Relaxed crystal structures

RbSbSe2 (P-1), relaxed in r2SCAN+rVV10:
{"group": "P-1", "cell": {"a": 6.64, "b": 6.696, "c": 12.644, "alpha": 101.15, "beta": 99.2, "gamma": 104.22}, "sites": [["Rb", "2i", 0.1732, 0.4391, 0.3482], ["Rb", "2i", 0.2152, 0.8922, 0.079], ["Sb", "2i", 0.2797, 0.9835, 0.5851], ["Sb", "2i", 0.3008, 0.4124, 0.8481], ["Se", "2i", 0.2529, 0.011, 0.8184], ["Se", "2i", 0.2847, 0.3782, 0.6233], ["Se", "2i", 0.2979, 0.4219, 0.0927], ["Se", "2i", 0.3217, 0.9815, 0.365]]}

CsSbSe2 (P21/c), relaxed in r2SCAN+rVV10:
{"group": "P2_1/c", "cell": {"a": 7.597, "b": 10.191, "c": 7.479, "beta": 102.7}, "sites": [["Cs", "4e", 0.1651, 0.0619, 0.2879], ["Sb", "4e", 0.4093, 0.6689, 0.3682], ["Se", "4e", 0.1731, 0.7477, 0.5451], ["Se", "4e", 0.3231, 0.0704, 0.7965]]}
